Relaxed structures: NiGe on CdSe(000-1)

The contact is strained to fit the semiconductor's face, in one or more orientations, and the learned potential PET-MAD chose the terminations. DFT then relaxed each cell, with the semiconductor's middle held.

A periodic cell with two interfaces (Cd48Ge60Ni71Se57), relaxed in r2SCAN:
236
Lattice="8.6923 7.5277 0 -10.8653 3.7639 0 -4.3368 -1.0927 41.463" pbc="T T T"
Cd -2.173 1.255 1.332
Cd -8.692 5.019 1.332
Cd -4.346 5.019 1.332
Cd 0 5.019 1.332
Cd 4.346 5.018 1.332
Cd -2.173 8.782 1.332
Cd 2.173 8.782 1.332
Se -10.865 3.764 2.212
Se -6.519 3.764 2.212
Se -2.173 3.764 2.212
Se 2.173 3.764 2.212
Se -4.346 7.528 2.212
Se 0 7.528 2.212
Se 4.346 7.528 2.212
Cd -10.865 3.764 4.877
Cd -6.519 3.764 4.877
Cd -2.173 3.764 4.877
Cd 2.173 3.764 4.877
Cd -4.346 7.528 4.877
Cd 0 7.528 4.877
Cd 4.346 7.528 4.877
Se -2.173 1.255 5.757
Se -8.692 5.019 5.757
Se -4.346 5.019 5.757
Se 0 5.019 5.757
Se 4.346 5.019 5.757
Se -2.173 8.782 5.757
Se 2.173 8.782 5.757
Cd -2.264 1.233 8.417
Cd -4.268 4.998 8.424
Cd -8.676 5.105 8.426
Cd 0.026 5.13 8.438
Cd 4.372 5.056 8.437
Cd 2.03 8.604 8.403
Cd -1.962 8.693 8.389
Se -6.502 3.69 9.002
Se -10.875 3.75 9.126
Se -4.25 7.551 9.194
Se -2.112 3.722 9.303
Se 2.209 3.826 9.367
Se 4.279 7.538 9.423
Se -0.008 7.48 9.571
Cd -6.554 3.579 11.599
Cd -10.781 3.932 11.705
Cd -3.88 7.439 11.789
Cd -2.184 3.658 11.968
Cd 2.425 3.887 12.065
Cd 3.821 7.556 12.101
Se -4.444 4.948 12.487
Se -8.551 5.043 12.481
Se 1.562 8.769 12.724
Se -2.275 0.988 12.787
Se 4.837 5.051 12.757
Se 0.018 4.851 12.874
Se -2.222 9.191 13.184
Ni 5.14 6.823 14.515
Ni -0.195 8.719 14.525
Ni -2.324 2.386 14.626
Ni -11.737 3.764 14.56
Ni -7.785 4.494 14.607
Ni -4.038 8.428 14.598
Ni -6.378 2.087 14.728
Ni -5.017 5.247 14.718
Ni -1.14 5.6 14.727
Ni -6.681 7.717 14.677
Ni 0.299 3.509 14.778
Ge -4.27 1.361 15.395
Ge -9.518 3.272 15.45
Ge -2.99 4.423 15.518
Ge -8.455 6.486 15.494
Ge -1.989 7.554 15.528
Ge 3.365 5.873 15.612
Ge -0.745 1.874 16.129
Ge -6.258 3.912 16.191
Ge -5.148 7.018 16.207
Ge 1.26 8.229 16.244
Ge -4.186 10.129 16.218
Ge 0.312 5.146 16.401
Ni -3 2.61 17.179
Ni -10.986 3.681 17.242
Ni -8.41 4.635 17.22
Ni 4.632 7.215 17.24
Ni -0.837 9.005 17.179
Ni -5.604 1.868 17.288
Ni 0.948 3.057 17.318
Ni -4.45 4.994 17.292
Ni -1.882 5.818 17.272
Ni -7.319 7.741 17.268
Ni -3.38 8.161 17.308
Ni 2.035 6.344 17.389
Ge -2.222 0.711 18.314
Ge -7.717 2.624 18.285
Ge -1.222 3.777 18.283
Ge -6.61 5.725 18.303
Ge -5.541 8.919 18.295
Ge -0.151 7.041 18.357
Ge -4.424 3.214 18.933
Ge 2.063 4.475 18.977
Ge -9.879 5.071 18.963
Ge -3.372 6.366 18.957
Ge 3.189 7.673 19.014
Ge -2.25 9.51 18.968
Ni -6.239 2.141 20.05
Ni -2.298 2.473 20.02
Ni 0.271 3.318 20.034
Ni -7.74 4.373 20.003
Ni -5.152 5.213 20.039
Ni -1.23 5.589 19.973
Ni 1.37 6.489 20.042
Ni 5.31 6.901 20.016
Ni -6.65 7.517 19.978
Ni -4.06 8.377 20.026
Ni -0.125 8.798 20.006
Ni -11.666 3.963 20.075
Ge -3.012 4.484 21.045
Ge 3.509 5.748 21.035
Ge -8.443 6.378 21.048
Ge -1.92 7.614 21.012
Ge -4.098 1.364 21.076
Ge -9.53 3.236 21.074
Ge -0.828 1.964 21.748
Ge -6.267 3.892 21.74
Ge 0.243 5.101 21.702
Ge -5.188 7.017 21.702
Ge 1.339 8.26 21.721
Ge -4.103 10.114 21.735
Ni -2.961 2.737 22.739
Ni -8.401 4.612 22.734
Ni -1.883 5.879 22.713
Ni 4.623 7.08 22.733
Ni -7.315 7.756 22.72
Ni -0.819 8.949 22.736
Ni -5.575 1.885 22.778
Ni 0.959 3.118 22.776
Ni -11.005 3.702 22.795
Ni -4.459 5.051 22.766
Ni 2.034 6.24 22.758
Ni -3.381 8.114 22.757
Ge -2.279 0.697 23.797
Ge -7.743 2.577 23.804
Ge -1.163 3.903 23.802
Ge -6.603 5.777 23.816
Ge -0.081 6.968 23.815
Ge -5.498 8.848 23.85
Ge -4.455 3.308 24.429
Ge -9.906 5.087 24.445
Ge 3.135 7.619 24.434
Ge 2.083 4.477 24.453
Ge -3.294 6.415 24.492
Ge -2.276 9.413 24.494
Ni -2.289 2.509 25.405
Ni -7.74 4.366 25.424
Ni -6.233 2.13 25.491
Ni 0.285 3.334 25.522
Ni -11.68 3.874 25.504
Ni -5.094 5.341 25.526
Ni 5.287 6.867 25.468
Ni -6.654 7.533 25.516
Ni -1.162 5.675 25.575
Ni 1.374 6.46 25.554
Ni -0.131 8.666 25.553
Ni -4.066 8.348 25.671
Ge -4.117 1.416 26.393
Ge -9.494 3.174 26.497
Ge -2.958 4.491 26.512
Ge 3.504 5.785 26.549
Ge -8.471 6.325 26.503
Ge -1.922 7.617 26.751
Ge -0.866 1.897 27.128
Ge -6.259 3.965 27.142
Ge 1.454 8.274 27.214
Ge 0.332 5.035 27.262
Ge -4.214 10.197 27.332
Ge -5.3 7.024 27.394
Ni -2.935 2.63 28.045
Ni -4.07 -0.2 28.096
Ni -5.536 2.03 28.144
Ni -10.997 3.75 28.082
Ni -8.369 4.512 28.1
Ni -4.479 4.961 28.106
Ni -7.42 7.731 28.11
Ni 0.869 2.972 28.198
Ni 2.016 6.286 28.236
Ni -9.329 1.498 28.285
Ni -1.796 5.69 28.292
Ni -3.514 8.203 28.316
Se -7.474 2.71 29.388
Se -1.203 3.542 29.378
Se -0.007 6.905 29.416
Se 3.885 5.727 29.58
Se -11.114 2.23 29.744
Se -8.281 6.205 29.661
Se -3.664 6.307 29.727
Se -3.978 1.514 29.759
Cd -2.168 2.7 31.911
Cd -6.548 2.679 31.998
Cd 0.047 6.456 32.095
Cd 4.331 6.449 32.173
Cd -8.727 6.46 32.297
Cd -10.884 2.664 32.383
Cd -4.318 6.381 32.357
Se -6.516 0.21 33.017
Se -2.202 0.224 33.013
Se -4.358 3.837 33.002
Se -0.039 3.966 33.027
Se -8.681 3.924 33.061
Se -6.488 7.687 33.062
Se -2.122 7.651 33.094
Cd -6.51 0.162 35.706
Cd -13.029 3.926 35.706
Cd -8.683 3.926 35.706
Cd -4.337 3.926 35.706
Cd 0.009 3.926 35.706
Cd -6.51 7.69 35.706
Cd -2.164 7.69 35.706
Se -10.856 2.671 36.586
Se -6.51 2.671 36.586
Se -2.164 2.671 36.586
Se -8.683 6.435 36.586
Se -4.337 6.435 36.586
Se 0.009 6.435 36.586
Se 4.356 6.435 36.586
Cd -10.856 2.671 39.251
Cd -6.51 2.671 39.251
Cd -2.164 2.671 39.251
Cd -8.683 6.435 39.251
Cd -4.337 6.435 39.251
Cd 0.009 6.435 39.251
Cd 4.356 6.435 39.251
Se -6.51 0.162 40.131
Se -13.029 3.926 40.131
Se -8.683 3.926 40.131
Se -4.337 3.926 40.131
Se 0.009 3.926 40.131
Se -6.51 7.69 40.131
Se -2.164 7.69 40.131

A periodic cell with two interfaces (Cd49Ge71Ni72Se58), relaxed in r2SCAN:
250
Lattice="8.6923 7.5277 0 -10.8653 3.7639 0 6.2636 0.9352 43.4481" pbc="T T T"
Cd -2.173 1.255 1.332
Cd -8.692 5.019 1.332
Cd -4.346 5.019 1.332
Cd 0 5.019 1.332
Cd 4.346 5.019 1.332
Cd -2.173 8.782 1.332
Cd 2.173 8.782 1.332
Se -6.519 3.764 2.212
Se -2.173 3.764 2.212
Se 2.173 3.764 2.212
Se -4.346 7.528 2.212
Se 0 7.528 2.212
Se 4.346 7.528 2.212
Se 8.692 7.528 2.212
Cd -6.519 3.764 4.877
Cd -2.173 3.764 4.877
Cd 2.173 3.764 4.877
Cd -4.346 7.528 4.877
Cd 0 7.528 4.877
Cd 4.346 7.528 4.877
Cd 8.692 7.528 4.877
Se -2.173 1.255 5.757
Se -8.692 5.019 5.757
Se -4.346 5.019 5.757
Se 0 5.019 5.757
Se 4.346 5.018 5.757
Se -2.173 8.782 5.757
Se 2.173 8.782 5.757
Cd 2.186 1.225 8.418
Cd -4.352 5.005 8.43
Cd -0.004 5.025 8.419
Cd 4.347 4.983 8.407
Cd -2.239 8.773 8.413
Cd 2.141 8.766 8.415
Cd 6.513 8.814 8.415
Se 4.34 7.507 9.226
Se -6.519 3.729 9.316
Se 2.166 3.743 9.271
Se -2.163 3.78 9.329
Se -4.375 7.505 9.346
Se -0.054 7.541 9.289
Se 8.674 7.527 9.262
Cd 2.181 3.72 11.924
Cd 4.318 7.392 11.863
Cd -0.092 7.527 11.944
Cd 8.652 7.568 11.911
Cd -6.521 3.646 11.996
Cd -2.089 3.799 12.013
Cd -4.407 7.545 12.032
Se 2.179 1.193 12.819
Se -4.354 4.973 12.778
Se 2.165 8.621 12.826
Se 6.431 8.785 12.778
Se 0.107 5.078 12.891
Se -2.267 8.864 12.907
Se 4.274 4.973 12.97
Ni 2.349 7.783 15.041
Ni -4.492 4.739 15.081
Ni 7.721 5.272 15.052
Ni 6.257 8.958 15.143
Ni 2.09 1.133 15.198
Ge 1.441 5.528 15.223
Ni 3.862 5.624 15.292
Ge 5.865 6.634 15.36
Ni 2.609 3.503 15.509
Ge 8.527 8.454 15.458
Ge 3.742 9.712 15.502
Se -1.822 3.767 15.558
Ge -6.596 5.587 15.562
Ge -3.494 6.863 15.664
Ge 0.372 8.671 15.711
Ni -1.193 10.249 15.76
Ni 0.161 4.464 16.932
Ni -5.897 3.848 16.989
Ni 6.25 4.913 17.087
Ge -1.458 6.252 17.145
Ni 7.416 7.19 17.133
Ge 1.45 2.427 17.21
Ge 4.081 4.084 17.192
Ni 0.79 6.883 17.154
Ge 3.242 6.951 17.159
Ge 0.485 10.995 17.19
Ni -0.987 2.231 17.296
Ge -3.61 4.213 17.309
Ni -5.018 6.155 17.312
Ge -2.232 8.952 17.314
Ni 2.136 9.027 17.301
Ge 5.578 8.786 17.367
Ge 1.463 5.437 18.894
Ni 2.681 3.445 19.039
Ge -0.937 3.881 19.039
Ge -6.457 5.453 18.995
Ge 6.068 6.529 18.994
Ge -3.967 7.463 19.035
Ge 8.485 8.365 19.019
Ge 0.668 8.493 19.025
Ni -1.122 10.155 19.023
Ni 2.182 1.035 19.103
Ni -3.024 2.842 19.125
Ni -2.803 5.464 19.079
Ni 3.935 5.602 19.067
Ni -1.473 7.634 19.101
Ni 4.169 8.136 19.06
Ge 3.186 10.265 19.069
Ni -0.959 2.209 20.844
Ni -4.968 6.214 20.827
Ni 0.745 6.881 20.792
Ni 7.473 7.188 20.849
Ni 2.104 9.03 20.849
Ge 1.502 2.337 20.903
Ni -6.324 4.049 20.899
Ge 4.04 4.023 20.883
Ge -3.869 4.187 20.873
Ni 0.461 4.382 20.87
Ni 6.137 5.009 20.87
Ge -1.386 5.993 20.881
Ge 3.157 6.957 20.877
Ge 5.631 8.738 20.869
Ge -2.261 8.952 20.864
Ge 0.25 10.679 20.868
Ge 8.565 8.385 22.648
Ge 0.638 8.471 22.638
Ni 2.327 0.977 22.696
Ge 4.446 1.915 22.666
Ni -3.091 2.839 22.673
Ni 2.581 3.517 22.708
Ge 6.933 3.68 22.665
Ge -0.994 3.806 22.666
Ni -2.847 5.409 22.679
Ge 1.511 5.566 22.667
Ni 3.964 5.659 22.686
Ni 9.656 6.344 22.672
Ge 6.066 6.62 22.684
Ni -1.492 7.579 22.672
Ni 4.201 8.205 22.689
Ge 3.152 10.252 22.679
Ni -0.922 2.175 24.445
Ni 2.077 9.037 24.447
Ge 1.549 2.305 24.525
Ni -6.361 4.074 24.478
Ge 4.033 4.083 24.515
Ge -3.917 4.181 24.463
Ni 0.45 4.338 24.481
Ni 6.138 5.017 24.471
Ge 8.595 5.138 24.489
Ge -1.397 5.958 24.482
Ni -4.968 6.229 24.472
Ni 0.716 6.881 24.467
Ge 3.18 7.005 24.51
Ni 7.516 7.178 24.494
Ge 5.654 8.771 24.501
Ge 0.231 10.66 24.486
Ge 4.472 1.936 26.301
Ge -1.033 3.719 26.259
Ge 6.954 3.684 26.266
Ni -2.872 5.4 26.272
Ge 1.51 5.554 26.281
Ni 3.967 5.694 26.336
Ni 9.65 6.347 26.285
Ge 6.087 6.613 26.305
Ni -1.473 7.556 26.294
Ge 8.595 8.397 26.291
Ge 0.626 8.462 26.257
Ni 11.064 8.503 26.322
Ge 3.1 10.245 26.267
Ni 5.536 10.388 26.274
Ni 2.619 3.533 26.356
Ni 4.223 8.229 26.352
Ni 0.34 4.344 28.009
Ni 1.985 9.05 28.039
Ni 5.879 2.511 28.122
Ge -3.892 4.189 28.118
Ni 6.318 4.989 28.09
Ge -1.449 6.024 28.117
Ni 0.774 6.819 28.13
Ge 11.045 6.921 28.141
Ni 7.475 7.212 28.121
Ni 2.363 11.584 28.07
Ge 1.725 2.41 28.239
Ge 4.071 4.188 28.229
Ge 8.765 5.184 28.204
Ge 3.24 7.07 28.209
Ge 5.681 8.948 28.205
Ni 7.991 9.642 28.179
Ge -1.203 3.769 29.752
Ge 1.452 5.219 29.846
Ge 5.94 6.567 29.778
Ge 4.596 1.77 29.942
Ni -2.891 5.433 29.91
Ge 2.988 10.136 29.864
Ge 6.985 3.757 29.96
Ge 0.786 8.322 29.971
Ge 8.6 8.296 30.015
Ni 11.083 8.482 30.008
Ni -1.4 7.489 30.085
Ni 3.736 5.788 30.176
Ni 9.886 6.254 30.165
Ni 4.359 8.24 30.16
Ni 5.33 10.507 30.199
Ni 2.948 3.403 30.285
Se -4.436 4.698 31.549
Se -0.526 5.591 31.487
Se 1.018 10.593 31.513
Se 4.742 4.222 31.625
Se 8.284 5.337 31.594
Se 2.616 7.476 31.577
Se 6.342 8.789 31.554
Se 1.347 2.406 31.705
Cd 10.629 8.504 33.949
Cd -0.218 4.652 34.075
Cd 1.936 8.444 34.093
Cd 4.115 4.67 34.207
Cd 8.496 4.716 34.205
Cd 6.253 8.47 34.211
Cd -4.579 4.73 34.267
Se 4.077 2.151 35.045
Se 1.93 5.921 35.022
Se -2.375 5.968 35.022
Se 6.285 5.963 35.047
Se 10.669 6.008 34.996
Se 4.071 9.723 35.027
Se 8.441 9.716 35.041
Cd 4.09 2.19 37.691
Cd -2.429 5.954 37.691
Cd 1.917 5.954 37.691
Cd 6.264 5.954 37.691
Cd 10.61 5.954 37.691
Cd 4.09 9.717 37.691
Cd 8.437 9.717 37.691
Se -4.602 4.699 38.571
Se -0.256 4.699 38.571
Se 4.09 4.699 38.571
Se 8.437 4.699 38.571
Se 1.917 8.463 38.571
Se 6.264 8.463 38.571
Se 10.61 8.463 38.571
Cd -4.602 4.699 41.236
Cd -0.256 4.699 41.236
Cd 4.09 4.699 41.236
Cd 8.437 4.699 41.236
Cd 1.917 8.463 41.236
Cd 6.264 8.463 41.236
Cd 10.61 8.463 41.236
Se 4.09 2.19 42.116
Se -2.429 5.954 42.116
Se 1.917 5.954 42.116
Se 6.264 5.954 42.116
Se 10.61 5.954 42.116
Se 4.09 9.717 42.116
Se 8.437 9.717 42.116
